Relaxed surfaces of CuAl (C2/m)

Miller indices refer to the conventional cell with roughly a = 12.0 Å, b = 4.1 Å, c = 6.8 Å, beta = 124.6°. A slab's termination, or an adsorbate's site, needn't be the most stable one. Unless it was free, the lattice is the bulk crystal's, which may come from another functional.

A (010) slab (30 Al and 30 Cu atoms), relaxed in r2SCAN:
60
Lattice="6.859 0 0 0.0142 9.823 0 0 0 24.2995" pbc="T T F"
Cu 0 0 7.038
Al 4.256 3.672 6.975
Al 0.007 4.912 6.966
Al 2.617 6.151 6.975
Cu 4.492 1.065 7.069
Al 2.034 1.496 7.095
Cu 6.613 2.517 7.104
Cu 0.261 7.306 7.104
Al 4.839 8.327 7.095
Cu 2.382 8.758 7.069
Al 1.3 3.4 9.022
Al 5.573 6.423 9.022
Al 3.429 0 9.087
Al 6.006 1.175 9.075
Cu 3.534 2.401 9.127
Cu 5.705 3.845 9.128
Cu 3.437 4.912 9.054
Cu 1.169 5.978 9.128
Cu 3.339 7.422 9.127
Al 0.867 8.648 9.075
Cu 0 0 11.119
Cu 4.538 1.064 11.139
Al 2.088 1.541 11.108
Cu 6.718 2.527 11.124
Al 4.236 3.72 11.14
Al 0.007 4.912 11.115
Al 2.637 6.103 11.14
Cu 0.155 7.296 11.124
Al 4.785 8.282 11.108
Cu 2.335 8.759 11.139
Al 3.429 0 13.184
Al 6.059 1.192 13.16
Cu 3.578 2.384 13.175
Al 1.348 3.37 13.192
Cu 5.757 3.848 13.161
Cu 3.437 4.912 13.181
Cu 1.116 5.975 13.161
Al 5.525 6.453 13.192
Cu 3.296 7.439 13.175
Al 0.814 8.631 13.16
Cu 0 0 15.245
Cu 4.591 1.066 15.172
Cu 6.762 2.51 15.173
Al 4.29 3.736 15.224
Al 0.007 4.912 15.212
Al 2.584 6.087 15.224
Cu 0.112 7.313 15.173
Cu 2.282 8.757 15.172
Al 2.136 1.511 15.277
Al 4.737 8.312 15.277
Cu 3.683 2.395 17.196
Al 1.402 3.415 17.205
Cu 5.804 3.847 17.231
Cu 1.069 5.976 17.231
Al 5.471 6.408 17.205
Cu 3.19 7.428 17.196
Al 3.429 0 17.333
Al 6.04 1.24 17.325
Cu 3.437 4.912 17.261
Al 0.833 8.583 17.325

A (311) slab (30 Al and 30 Cu atoms), relaxed in r2SCAN:
60
Lattice="7.9724 0 0 0.1628 8.5421 0 0 0 24.7035" pbc="T T F"
Al 3.853 3.145 7.097
Al 0.207 2.856 7.216
Al 0.148 5.752 7.163
Cu 2.092 7.276 7.236
Cu 2.163 1.369 7.339
Cu 5.92 1.642 7.335
Al 7.867 0.09 7.436
Cu 4.061 5.726 7.386
Cu 6.119 4.162 7.49
Al 4.389 8.223 7.5
Al 5.904 6.118 8.989
Al 2.289 5.668 9.143
Cu 4.056 1.587 9.203
Al 2.053 0.047 9.338
Cu 6.038 0.025 9.278
Cu 8.002 4.442 9.311
Al 1.957 2.911 9.43
Cu 4.267 4.196 9.373
Cu 0.233 7.007 9.532
Al 6.375 2.515 9.589
Al 7.777 0.44 11.058
Al 4.241 0.018 11.198
Cu 6.148 4.477 11.154
Cu 0.151 2.899 11.341
Cu 6.323 7.067 11.338
Cu 2.11 7.27 11.336
Al 4.146 2.893 11.369
Al 4.025 5.761 11.438
Cu 2.14 1.326 11.541
Al 0.493 5.359 11.604
Al 1.88 3.302 13.099
Cu 0.233 7.334 13.162
Al 6.32 2.9 13.265
Al 6.199 5.767 13.335
Cu 0.262 1.39 13.367
Cu 4.022 1.593 13.366
Cu 2.222 5.761 13.362
Al 5.941 0.101 13.505
Cu 4.197 4.184 13.55
Al 2.568 8.22 13.646
Al 3.97 6.145 15.114
Cu 2.14 1.654 15.172
Cu 6.078 4.464 15.331
Al 0.415 5.749 15.273
Al 0.157 0.071 15.366
Cu 4.145 0.093 15.426
Cu 2.343 4.218 15.393
Cu 6.289 7.073 15.501
Al 0.084 2.992 15.561
Al 4.441 2.543 15.715
Al 5.956 0.437 17.204
Cu 4.226 4.498 17.214
Al 2.315 0.028 17.267
Cu 6.284 2.934 17.318
Cu 4.425 7.018 17.369
Cu 0.21 7.291 17.365
Cu 0.28 1.385 17.467
Al 2.225 2.909 17.54
Al 2.166 5.804 17.487
Al 6.492 5.516 17.606

A (31-3) slab (30 Al and 30 Cu atoms), relaxed in r2SCAN:
60
Lattice="8.5436 0 0 2.9023 8.0416 0 0 0 24.6827" pbc="T T F"
Al 8.207 4.245 7.118
Al 8.409 7.927 7.18
Al 11.336 8.041 7.182
Cu 1.162 2.167 7.398
Cu 10.079 5.876 7.372
Cu 4.093 6.047 7.368
Al 2.751 0.12 7.486
Cu 7.17 2.021 7.539
Cu 5.66 4.081 7.475
Al 3.188 3.787 7.639
Al 5.21 2.205 9.006
Al 5.636 5.887 9.175
Cu 6.842 0.151 9.34
Cu 2.753 1.973 9.347
Cu 9.79 4 9.252
Al 8.453 5.999 9.271
Cu 7.205 3.796 9.438
Al 2.752 6.158 9.541
Cu 7.155 7.989 9.546
Al 8.808 1.703 9.642
Al 2.293 0.186 11.029
Cu 6.872 1.944 11.235
Al 2.707 3.793 11.162
Al 5.561 3.938 11.314
Cu 6.86 6.123 11.328
Cu 4.285 1.745 11.389
Cu 11.289 7.964 11.354
Al 8.455 4.086 11.52
Cu 4.258 5.935 11.474
Al 8.837 7.675 11.634
Al 2.308 6.185 13.049
Al 8.331 1.733 13.163
Cu 6.886 7.926 13.209
Cu 3.957 4.073 13.294
Cu 8.399 5.897 13.328
Al 2.682 1.88 13.369
Cu 9.915 3.875 13.447
Cu 4.285 7.737 13.354
Al 5.535 2.025 13.52
Al 5.949 5.632 13.653
Al 7.978 4.115 15.041
Cu 3.99 5.872 15.137
Al 8.393 7.702 15.142
Cu 1.037 2.023 15.244
Cu 5.489 3.846 15.336
Cu 9.944 5.667 15.342
Cu 6.996 1.819 15.43
Al 11.236 7.862 15.412
Al 5.509 7.973 15.508
Al 3.033 3.613 15.677
Al 5.055 2.032 17.044
Cu 9.616 3.798 17.143
Cu 2.582 1.737 17.208
Al 5.491 5.699 17.197
Cu 7.08 3.652 17.285
Cu 7.051 7.813 17.315
Cu 9.609 7.984 17.311
Al 8.353 5.82 17.501
Al 2.736 5.933 17.503
Al 8.579 1.574 17.565

A (11-2) slab (50 Al and 50 Cu atoms), relaxed in r2SCAN:
100
Lattice="6.3217 0 0 0.0077 17.0986 0 0 0 26.8051" pbc="T T F"
Cu 6.158 17.071 7.523
Cu 4.214 1.423 7.821
Cu 4.254 9.946 7.846
Al 4.043 16.028 7.917
Al 2.345 2.882 8.131
Al 4.808 3.854 8.063
Al 4.373 7.578 8.144
Al 2.356 11.331 8.14
Al 4.907 12.256 8.174
Cu 2.951 13.783 8.236
Cu 2.85 5.428 8.262
Cu 2.043 0.413 8.477
Cu 2.173 8.842 8.506
Al 0.966 15.216 8.488
Al 0.76 6.839 8.616
Al 0.042 10.055 8.925
Al 6.283 1.842 9.025
Cu 0.727 4.335 9.077
Cu 0.783 12.822 9.107
Cu 5.076 14.294 9.527
Cu 5.04 5.745 9.599
Al 3.713 1.059 10.239
Cu 2.993 7.063 10.223
Cu 2.99 15.605 10.181
Al 3.761 9.639 10.282
Al 2.989 4.568 10.565
Al 3.022 13.097 10.576
Cu 1.627 2.466 10.726
Cu 1.625 11.003 10.721
Al 1.158 17.037 10.774
Al 1.231 8.501 10.872
Cu 0.775 14.556 11.035
Al 5.723 3.864 11.145
Cu 0.777 6.001 11.064
Al 5.753 12.401 11.147
Al 4.984 7.413 11.548
Al 4.962 15.929 11.524
Cu 5.731 1.367 11.586
Cu 5.777 9.916 11.613
Cu 3.708 2.775 12.167
Cu 3.745 11.338 12.19
Cu 1.67 4.159 12.678
Al 2.482 6.676 12.732
Cu 1.685 12.717 12.682
Al 2.479 15.232 12.708
Al 1.681 1.664 13.103
Al 1.707 10.23 13.117
Cu 0.342 8.082 13.243
Cu 0.325 16.622 13.193
Al 6.223 5.582 13.403
Al 6.227 14.131 13.403
Cu 5.782 3.081 13.562
Cu 5.807 11.639 13.612
Al 4.417 0.933 13.688
Al 4.444 9.499 13.702
Al 3.642 4.487 14.073
Cu 4.454 7.004 14.127
Al 3.652 13.03 14.098
Cu 4.447 15.545 14.123
Cu 2.416 8.388 14.638
Cu 2.387 16.924 14.616
Cu 0.347 1.247 15.192
Cu 0.393 9.797 15.22
Al 1.14 3.751 15.257
Al 1.17 12.333 15.281
Cu 5.347 5.162 15.741
Al 0.401 7.299 15.66
Al 0.379 15.861 15.658
Cu 5.357 13.706 15.77
Al 4.893 2.662 15.933
Al 4.973 11.225 16.031
Cu 4.499 0.16 16.084
Cu 4.497 8.698 16.079
Al 3.135 6.595 16.24
Al 3.11 15.165 16.229
Al 2.363 1.525 16.523
Cu 3.131 4.1 16.582
Al 2.411 10.104 16.566
Cu 3.141 12.657 16.624
Cu 1.084 5.419 17.206
Cu 1.055 13.968 17.278
Cu 5.397 6.828 17.728
Cu 5.348 15.44 17.698
Al 6.163 9.321 17.78
Al 6.082 1.108 17.88
Al 5.364 4.324 18.189
Cu 3.951 2.322 18.3
Cu 4.081 10.75 18.329
Al 5.166 13.046 18.317
Cu 3.274 5.735 18.543
Cu 3.181 14.479 18.569
Al 1.225 16.006 18.632
Al 1.751 3.585 18.662
Al 1.316 7.309 18.742
Al 3.779 8.282 18.675
Al 3.776 16.931 18.666
Al 2.089 12.234 18.888
Cu 1.87 1.218 18.959
Cu 1.911 9.74 18.984
Cu 6.295 11.191 19.282

A (001) slab (30 Al and 30 Cu atoms), relaxed in r2SCAN:
60
Lattice="4.0638 0 0 0 11.9726 0 0 0 31.0733" pbc="T T F"
Cu 2.032 6.036 7.257
Al 0 7.428 7.292
Al 0 4.655 7.407
Cu 2.032 8.215 8.442
Cu 0 2.281 8.459
Cu 2.032 3.849 8.476
Cu 0 9.782 8.503
Al 0 11.961 9.604
Al 2.032 1.826 9.719
Al 2.032 5.942 9.742
Al 0 7.957 9.975
Al 2.032 10.094 10.005
Al 0 3.981 10.202
Cu 2.032 0.126 11.39
Cu 0 1.731 11.43
Cu 2.032 7.753 11.442
Cu 0 6.091 11.467
Al 2.032 2.457 12.707
Cu 0 3.913 12.744
Al 2.032 5.351 12.723
Cu 2.032 9.933 12.707
Al 0 11.372 12.651
Al 0 8.494 12.77
Cu 2.032 0.134 13.999
Cu 0 6.113 14.046
Cu 0 1.77 14.068
Cu 2.032 7.766 14.058
Al 0 3.845 15.325
Al 2.032 9.865 15.314
Al 2.032 5.882 15.537
Al 0 11.868 15.537
Al 0 7.918 15.748
Al 2.032 1.899 15.759
Cu 2.032 3.997 17.016
Cu 0 5.651 17.027
Cu 0 9.993 17.005
Cu 2.032 11.63 17.075
Al 0 3.27 18.303
Cu 0 7.851 18.329
Al 0 0.392 18.422
Cu 2.032 1.831 18.366
Al 2.032 6.413 18.35
Al 2.032 9.307 18.366
Cu 2.032 4.011 19.631
Cu 0 5.673 19.607
Cu 0 10.033 19.644
Cu 2.032 11.638 19.684
Al 0 7.783 20.871
Al 2.032 1.67 21.069
Al 0 3.807 21.098
Al 2.032 5.822 21.331
Al 2.032 9.938 21.354
Al 0 11.776 21.469
Cu 0 1.982 22.57
Cu 2.032 3.549 22.631
Cu 2.032 7.914 22.597
Cu 0 9.483 22.614
Al 0 7.109 23.666
Al 0 4.335 23.781
Cu 2.032 5.728 23.817

A (201) slab (40 Al and 40 Cu atoms), relaxed in r2SCAN:
80
Lattice="8.1276 0 0 2.0319 11.3942 0 0 0 25.9663" pbc="T T F"
Al 2.034 2.99 7.098
Cu 2.044 10.244 7.894
Cu 6.083 10.245 7.896
Al 4.03 1.335 7.953
Al 8.162 1.334 7.951
Al 2.028 7.536 8.005
Al 6.099 7.516 8.027
Cu 8.174 3.661 8.547
Cu 4.018 3.661 8.551
Cu 4.063 6.234 8.553
Cu 8.129 6.239 8.567
Cu 4.065 8.757 8.582
Cu 8.126 8.774 8.599
Al 8.129 11.22 9.04
Al 6.097 4.863 9.092
Al 4.062 11.197 9.108
Cu 6.097 2.296 9.175
Al 2.032 4.935 9.196
Cu 2.032 2.237 9.451
Al 2.04 9.348 10.057
Al 6.088 9.353 10.058
Al 4.093 2.246 10.753
Al 8.099 2.246 10.754
Cu 4.077 4.983 10.755
Cu 8.114 4.979 10.757
Al 8.12 7.449 10.802
Al 4.071 7.452 10.795
Cu 8.126 9.871 11.435
Cu 6.095 1 11.486
Cu 4.065 9.862 11.478
Cu 2.034 0.999 11.56
Cu 2.033 3.549 11.645
Cu 6.095 3.542 11.556
Al 2.03 5.968 12.085
Al 6.099 5.96 12.124
Cu 2.03 8.394 12.239
Cu 6.096 8.4 12.253
Al 2.027 11.154 12.252
Al 6.101 11.153 12.263
Al 4.092 4.08 12.983
Al 8.099 4.077 12.983
Al 4.069 8.396 13.715
Al 8.122 8.398 13.703
Cu 4.066 11.157 13.727
Cu 8.127 11.151 13.714
Al 6.092 2.197 13.842
Al 2.034 2.189 13.882
Cu 2.031 4.608 14.321
Cu 6.097 4.614 14.41
Cu 2.03 7.158 14.407
Cu 6.097 7.157 14.48
Cu 2.03 9.689 14.489
Cu 6.098 9.68 14.531
Al 4.071 0.708 15.165
Al 8.121 0.705 15.172
Cu 4.078 3.177 15.209
Cu 8.114 3.174 15.211
Al 4.093 5.911 15.213
Al 8.098 5.911 15.214
Al 4.056 10.203 15.909
Al 8.136 10.198 15.908
Cu 2.032 5.919 16.516
Al 2.032 3.222 16.77
Cu 6.095 5.861 16.792
Al 6.095 3.294 16.875
Al 6.094 8.331 16.926
Al 2.034 8.354 16.858
Cu 4.063 1.918 17.399
Cu 8.128 1.923 17.414
Cu 4.017 4.495 17.419
Cu 8.173 4.496 17.415
Cu 2.031 10.793 17.384
Cu 6.097 10.776 17.367
Al 6.093 0.64 17.939
Al 2.036 0.621 17.961
Al 4.03 6.823 18.015
Al 8.161 6.822 18.013
Cu 4.051 9.307 18.072
Cu 8.14 9.305 18.071
Al 2.03 5.167 18.868

A (10-1) slab (15 Al and 15 Cu atoms), relaxed in r2SCAN:
30
Lattice="4.0638 0 0 0 9.823 0 0 0 23.6633" pbc="T T F"
Al 0 8.301 7.151
Cu 0 1.061 7.359
Al 0 3.618 7.863
Al 2.032 9.778 8.105
Cu 2.032 2.351 8.285
Cu 2.032 4.85 8.481
Cu 2.032 7.423 8.512
Al 0 6.139 9.089
Cu 0 8.747 9.575
Al 0 1.444 9.758
Al 2.032 3.336 10.512
Cu 2.032 5.991 10.714
Al 2.032 8.62 10.999
Cu 0 7.29 11.675
Al 0 4.902 11.832
Cu 0 9.813 11.832
Cu 0 2.513 11.988
Al 2.032 1.183 12.664
Cu 2.032 3.812 12.949
Al 2.032 6.467 13.151
Al 0 8.359 13.905
Cu 0 1.056 14.089
Al 0 3.664 14.574
Cu 2.032 2.38 15.151
Cu 2.032 4.953 15.182
Cu 2.032 7.452 15.379
Al 2.032 0.025 15.558
Al 0 6.186 15.8
Cu 0 8.743 16.304
Al 0 1.502 16.513

A (010) slab (25 Al and 25 Cu atoms), relaxed in r2SCAN:
50
Lattice="6.859 0 0 0.0142 9.823 0 0 0 22.2676" pbc="T T F"
Al 4.263 3.655 6.991
Al 0.007 4.912 6.981
Al 2.61 6.168 6.991
Cu 0 0 7.05
Cu 4.488 1.053 7.065
Al 2.032 1.499 7.1
Cu 6.613 2.517 7.11
Cu 0.26 7.306 7.11
Al 4.841 8.324 7.1
Cu 2.385 8.77 7.065
Al 1.3 3.395 9.028
Al 5.573 6.428 9.028
Al 3.429 0 9.09
Al 6.006 1.176 9.08
Cu 3.53 2.397 9.131
Cu 5.707 3.85 9.139
Cu 3.437 4.912 9.056
Cu 1.166 5.973 9.139
Cu 3.343 7.427 9.131
Al 0.867 8.647 9.08
Cu 0 0 11.134
Cu 4.534 1.064 11.134
Al 2.073 1.547 11.134
Cu 6.699 2.521 11.134
Al 4.226 3.72 11.134
Al 0.007 4.912 11.134
Al 2.647 6.103 11.134
Cu 0.175 7.302 11.134
Al 4.8 8.276 11.134
Cu 2.339 8.759 11.134
Cu 3.53 2.397 13.137
Cu 5.707 3.85 13.129
Cu 1.166 5.973 13.129
Cu 3.343 7.427 13.137
Al 3.429 0 13.178
Al 6.006 1.176 13.188
Al 1.3 3.395 13.24
Cu 3.437 4.912 13.212
Al 5.573 6.428 13.24
Al 0.867 8.647 13.188
Cu 0 0 15.217
Cu 4.488 1.053 15.203
Al 2.032 1.499 15.168
Cu 6.613 2.517 15.158
Cu 0.26 7.306 15.158
Al 4.841 8.324 15.168
Cu 2.385 8.77 15.203
Al 4.263 3.655 15.276
Al 0.007 4.912 15.287
Al 2.61 6.168 15.276

A (010) slab with Cl added as an adsorbate (25 Al, 1 Cl and 25 Cu atoms), relaxed in r2SCAN with the first 30 atoms held:
51
Lattice="6.859 0 0 0.0142 9.823 0 0 0 22.2676" pbc="T T F"
Al 4.263 3.655 5.741
Al 0.007 4.912 5.731
Al 2.61 6.168 5.741
Cu 0 0 5.8
Cu 4.488 1.053 5.815
Al 2.032 1.499 5.85
Al 4.841 8.324 5.85
Cu 2.385 8.77 5.815
Cu 6.613 2.517 5.86
Cu 0.26 7.306 5.86
Al 3.429 0 7.84
Al 6.006 1.176 7.83
Al 1.3 3.395 7.778
Cu 3.437 4.912 7.806
Al 5.573 6.428 7.778
Al 0.867 8.647 7.83
Cu 3.53 2.397 7.881
Cu 5.707 3.85 7.889
Cu 1.166 5.973 7.889
Cu 3.343 7.427 7.881
Cu 0 0 9.884
Cu 4.534 1.064 9.884
Al 2.073 1.547 9.884
Cu 6.699 2.521 9.884
Al 4.226 3.72 9.884
Al 0.007 4.912 9.884
Al 2.647 6.103 9.884
Cu 0.175 7.302 9.884
Al 4.8 8.276 9.884
Cu 2.339 8.759 9.884
Al 3.43 0 11.918
Al 6.022 1.188 11.934
Cu 3.517 2.402 11.894
Cu 5.716 3.881 11.892
Cu 1.157 5.942 11.893
Cu 3.356 7.421 11.894
Al 0.852 8.635 11.934
Al 1.302 3.392 12.002
Cu 3.436 4.912 11.965
Al 5.571 6.432 12.001
Al 2.042 1.474 13.893
Cu 6.66 2.51 13.92
Cu 0.214 7.313 13.92
Al 4.831 8.348 13.892
Cu 0 0 13.973
Cu 4.502 1.018 13.956
Al 4.372 3.497 13.998
Al 0.007 4.911 14.029
Al 2.502 6.326 14
Cu 2.371 8.805 13.957
Cl 3.444 4.915 15.594

A (010) slab with Cl added as an adsorbate (25 Al, 1 Cl and 25 Cu atoms), relaxed in r2SCAN with the first 30 atoms held:
51
Lattice="6.859 0 0 0.0142 9.823 0 0 0 22.2676" pbc="T T F"
Al 4.263 3.655 5.741
Al 0.007 4.912 5.731
Al 2.61 6.168 5.741
Cu 0 0 5.8
Cu 4.488 1.053 5.815
Al 2.032 1.499 5.85
Al 4.841 8.324 5.85
Cu 2.385 8.77 5.815
Cu 6.613 2.517 5.86
Cu 0.26 7.306 5.86
Al 3.429 0 7.84
Al 6.006 1.176 7.83
Al 1.3 3.395 7.778
Cu 3.437 4.912 7.806
Al 5.573 6.428 7.778
Al 0.867 8.647 7.83
Cu 3.53 2.397 7.881
Cu 5.707 3.85 7.889
Cu 1.166 5.973 7.889
Cu 3.343 7.427 7.881
Cu 0 0 9.884
Cu 4.534 1.064 9.884
Al 2.073 1.547 9.884
Cu 6.699 2.521 9.884
Al 4.226 3.72 9.884
Al 0.007 4.912 9.884
Al 2.647 6.103 9.884
Cu 0.175 7.302 9.884
Al 4.8 8.276 9.884
Cu 2.339 8.759 9.884
Al 6.022 1.199 11.925
Cu 3.524 2.383 11.863
Cu 5.718 3.851 11.881
Cu 1.151 5.961 11.856
Al 0.854 8.66 11.914
Al 3.468 9.809 11.92
Al 1.305 3.403 11.981
Cu 3.45 4.906 11.98
Al 5.555 6.428 11.994
Cu 3.315 7.42 11.958
Cu 4.493 1.031 13.933
Al 2.04 1.548 13.921
Cu 6.61 2.517 13.911
Cu 0.287 7.299 13.855
Al 4.888 8.322 13.937
Cu 2.324 8.872 13.894
Cu 6.844 0.019 13.961
Al 4.254 3.58 14.006
Al 6.852 4.91 14.045
Al 2.563 6.036 14.025
Cl 3.688 7.212 15.735

A (010) slab with Cl added as an adsorbate (25 Al, 1 Cl and 25 Cu atoms), relaxed in r2SCAN with the first 30 atoms held:
51
Lattice="6.859 0 0 0.0142 9.823 0 0 0 22.2676" pbc="T T F"
Al 4.263 3.655 5.741
Al 0.007 4.912 5.731
Al 2.61 6.168 5.741
Cu 0 0 5.8
Cu 4.488 1.053 5.815
Al 2.032 1.499 5.85
Al 4.841 8.324 5.85
Cu 2.385 8.77 5.815
Cu 6.613 2.517 5.86
Cu 0.26 7.306 5.86
Al 3.429 0 7.84
Al 6.006 1.176 7.83
Al 1.3 3.395 7.778
Cu 3.437 4.912 7.806
Al 5.573 6.428 7.778
Al 0.867 8.647 7.83
Cu 3.53 2.397 7.881
Cu 5.707 3.85 7.889
Cu 1.166 5.973 7.889
Cu 3.343 7.427 7.881
Cu 0 0 9.884
Cu 4.534 1.064 9.884
Al 2.073 1.547 9.884
Cu 6.699 2.521 9.884
Al 4.226 3.72 9.884
Al 0.007 4.912 9.884
Al 2.647 6.103 9.884
Cu 0.175 7.302 9.884
Al 4.8 8.276 9.884
Cu 2.339 8.759 9.884
Cu 3.511 2.374 11.82
Al 6.001 1.174 11.938
Cu 3.423 4.921 11.915
Cu 1.172 5.996 11.867
Cu 3.344 7.422 11.889
Al 0.867 8.661 11.919
Al 3.442 9.809 11.912
Al 1.29 3.399 12.013
Cu 5.678 3.845 12.01
Al 5.565 6.425 11.977
Cu 4.467 1.031 13.926
Al 2.024 1.438 13.903
Cu 6.605 2.465 13.916
Cu 0.27 7.326 13.875
Al 4.841 8.312 13.911
Cu 2.387 8.759 13.946
Al 3.864 3.59 13.977
Al 0.037 4.954 14.012
Al 2.609 6.181 14.02
Cu 6.861 9.797 13.964
Cl 6.479 3.971 15.956

A (311) slab (25 Al and 25 Cu atoms), relaxed in r2SCAN:
50
Lattice="7.9724 0 0 0.1628 8.5421 0 0 0 22.6933" pbc="T T F"
Al 3.852 3.137 7.108
Al 0.205 2.859 7.221
Al 0.151 5.752 7.179
Cu 2.094 7.274 7.231
Cu 2.16 1.364 7.344
Cu 5.922 1.642 7.334
Cu 4.058 5.727 7.394
Al 7.868 0.082 7.458
Cu 6.119 4.161 7.481
Al 4.388 8.218 7.494
Al 5.907 6.118 8.987
Cu 4.054 1.58 9.21
Al 2.287 5.673 9.158
Al 2.061 0.036 9.344
Cu 6.031 0.024 9.267
Cu 8.001 4.443 9.323
Al 1.953 2.907 9.424
Cu 4.265 4.203 9.365
Al 6.375 2.514 9.592
Cu 0.227 7.002 9.556
Al 7.766 0.451 11.054
Al 4.243 0.015 11.23
Cu 6.142 4.482 11.158
Cu 0.151 2.9 11.347
Al 4.137 2.9 11.347
Cu 6.328 7.072 11.339
Cu 2.108 7.27 11.354
Cu 2.132 1.318 11.535
Al 4.031 5.785 11.463
Al 0.508 5.349 11.639
Al 1.899 3.286 13.101
Cu 0.237 7.34 13.138
Cu 4.009 1.597 13.328
Al 6.32 2.893 13.269
Al 6.213 5.764 13.35
Cu 0.272 1.357 13.37
Cu 2.242 5.776 13.427
Al 5.987 0.127 13.535
Cu 4.22 4.22 13.483
Al 2.529 8.224 13.707
Cu 2.155 1.639 15.212
Al 0.405 5.718 15.235
Al 4.049 6.124 15.2
Cu 4.215 0.073 15.299
Cu 6.114 4.436 15.349
Cu 2.352 4.158 15.359
Al 0.15 0.048 15.514
Al 0.097 2.941 15.472
Cu 6.342 7.067 15.462
Al 4.422 2.662 15.585

A (311) slab with Cl added as an adsorbate (25 Al, 1 Cl and 25 Cu atoms), relaxed in r2SCAN with the first 27 atoms held:
51
Lattice="7.9724 0 0 0.1628 8.5421 0 0 0 22.6933" pbc="T T F"
Al 3.852 3.137 5.858
Al 0.151 5.752 5.929
Al 0.205 2.859 5.971
Cu 2.094 7.274 5.981
Cu 2.16 1.364 6.094
Cu 5.922 1.642 6.084
Cu 4.058 5.727 6.144
Al 7.868 0.082 6.208
Cu 6.119 4.161 6.231
Al 4.388 8.218 6.244
Al 5.907 6.118 7.737
Al 2.287 5.673 7.908
Cu 6.031 0.024 8.017
Cu 4.054 1.58 7.96
Al 2.061 0.036 8.094
Cu 4.265 4.203 8.115
Cu 8.001 4.443 8.073
Al 1.953 2.907 8.174
Al 6.375 2.514 8.342
Cu 0.227 7.002 8.306
Al 7.766 0.451 9.804
Cu 6.142 4.482 9.908
Al 4.243 0.015 9.98
Cu 0.151 2.9 10.097
Al 4.137 2.9 10.097
Cu 6.328 7.072 10.089
Cu 2.108 7.27 10.104
Al 4.037 5.798 10.182
Cu 2.149 1.321 10.292
Al 0.513 5.355 10.365
Al 1.887 3.316 11.818
Cu 0.253 7.349 11.863
Cu 0.266 1.367 12.087
Cu 4.02 1.617 12.136
Al 6.313 2.881 12.05
Al 6.235 5.757 12.07
Cu 4.233 4.232 12.202
Cu 2.261 5.777 12.156
Al 5.977 0.12 12.256
Al 2.558 8.224 12.452
Cu 2.126 1.668 13.859
Al 0.427 5.732 13.945
Al 4.073 6.077 13.961
Cu 4.198 0.04 14.11
Cu 2.344 4.17 14.087
Cu 6.147 4.464 14.064
Al 0.166 0.055 14.218
Al 0.115 2.97 14.215
Cu 6.367 7.058 14.161
Al 4.371 2.771 14.417
Cl 4.771 1.347 16.077

A (311) slab with Cl added as an adsorbate (25 Al, 1 Cl and 25 Cu atoms), relaxed in r2SCAN with the first 27 atoms held:
51
Lattice="7.9724 0 0 0.1628 8.5421 0 0 0 22.6933" pbc="T T F"
Al 3.852 3.137 5.858
Al 0.151 5.752 5.929
Al 0.205 2.859 5.971
Cu 2.094 7.274 5.981
Cu 2.16 1.364 6.094
Cu 5.922 1.642 6.084
Cu 4.058 5.727 6.144
Al 7.868 0.082 6.208
Cu 6.119 4.161 6.231
Al 4.388 8.218 6.244
Al 5.907 6.118 7.737
Al 2.287 5.673 7.908
Cu 6.031 0.024 8.017
Cu 4.054 1.58 7.96
Al 2.061 0.036 8.094
Cu 4.265 4.203 8.115
Cu 8.001 4.443 8.073
Al 1.953 2.907 8.174
Al 6.375 2.514 8.342
Cu 0.227 7.002 8.306
Al 7.766 0.451 9.804
Cu 6.142 4.482 9.908
Al 4.243 0.015 9.98
Cu 0.151 2.9 10.097
Al 4.137 2.9 10.097
Cu 6.328 7.072 10.089
Cu 2.108 7.27 10.104
Al 4.032 5.793 10.2
Cu 2.12 1.313 10.308
Al 0.508 5.344 10.358
Al 1.908 3.306 11.812
Cu 0.234 7.336 11.827
Cu 4.04 1.591 12.048
Al 6.31 2.885 12.058
Al 6.221 5.753 12.078
Cu 0.27 1.374 12.196
Cu 4.204 4.232 12.211
Cu 2.216 5.776 12.166
Al 5.988 0.121 12.269
Al 2.538 8.209 12.46
Cu 2.208 1.685 13.814
Al 4.02 6.134 13.928
Cu 4.223 0.085 14.032
Al 0.399 5.745 14.031
Cu 2.329 4.176 14.092
Cu 6.089 4.461 14.082
Cu 6.303 7.035 14.169
Al 4.394 2.706 14.319
Al 0.103 2.997 14.274
Al 0.292 8.523 14.253
Cl 7.751 1.464 16.034

A (31-3) slab (25 Al and 25 Cu atoms), relaxed in r2SCAN:
50
Lattice="8.5436 0 0 2.9023 8.0416 0 0 0 22.6901" pbc="T T F"
Al 8.196 4.235 7.135
Al 8.413 7.886 7.198
Al 11.322 8.028 7.198
Cu 1.156 2.156 7.394
Cu 10.07 5.864 7.368
Cu 4.095 6.036 7.359
Al 2.73 0.098 7.501
Cu 5.662 4.071 7.491
Cu 7.172 2.015 7.562
Al 3.188 3.784 7.639
Al 5.205 2.191 9.004
Cu 9.782 3.982 9.247
Al 5.636 5.879 9.178
Cu 2.75 1.955 9.318
Al 8.457 5.985 9.294
Cu 6.839 0.135 9.353
Cu 7.207 3.787 9.465
Al 2.755 6.147 9.526
Cu 7.157 7.975 9.539
Al 8.81 1.685 9.64
Al 2.293 0.191 11.022
Al 2.703 3.775 11.135
Cu 6.876 1.921 11.238
Al 5.571 3.926 11.345
Cu 6.86 6.109 11.332
Cu 11.294 7.947 11.345
Cu 4.282 1.743 11.358
Cu 4.266 5.932 11.452
Al 8.439 4.078 11.555
Al 8.85 7.662 11.668
Al 2.332 6.168 13.05
Al 8.388 1.705 13.164
Cu 3.935 4.065 13.225
Cu 6.888 7.919 13.151
Cu 4.303 7.717 13.337
Al 2.685 1.867 13.396
Cu 9.903 3.87 13.443
Cu 8.392 5.897 13.372
Al 5.506 1.973 13.512
Al 5.937 5.662 13.686
Al 7.954 4.069 15.051
Cu 3.97 5.838 15.128
Cu 5.48 3.782 15.199
Al 8.412 7.755 15.189
Cu 7.047 1.817 15.331
Cu 1.072 1.989 15.322
Cu 9.986 5.696 15.296
Al 11.266 7.866 15.492
Al 5.631 8.008 15.492
Al 2.946 3.617 15.555
